Relaxed surfaces of PbS7Zr4 (R-3m)

Miller indices refer to the conventional cell with roughly a = 3.6 Å, c = 70.3 Å. A slab's termination, or an adsorbate's site, needn't be the most stable one. Unless it was free, the lattice is the bulk crystal's, which may come from another functional.

A (0001) slab (PbS7Zr4), relaxed in r2SCAN+rVV10 with the first 6 atoms held:
12
Lattice="3.6507 0 0 -1.8253 3.1616 0 0 0 35.6157" pbc="T T F"
Pb 1.825 1.054 13.381
S 1.825 1.054 16.308
Zr 0 0 17.823
S 0 2.108 19.261
S 1.825 1.054 22.203
Zr 0 0 23.644
S 0 0 7.493
Zr 0 2.108 8.932
S 1.825 1.054 10.444
S 0 2.108 25.163
Zr 1.825 1.054 26.684
S 0 0 28.123
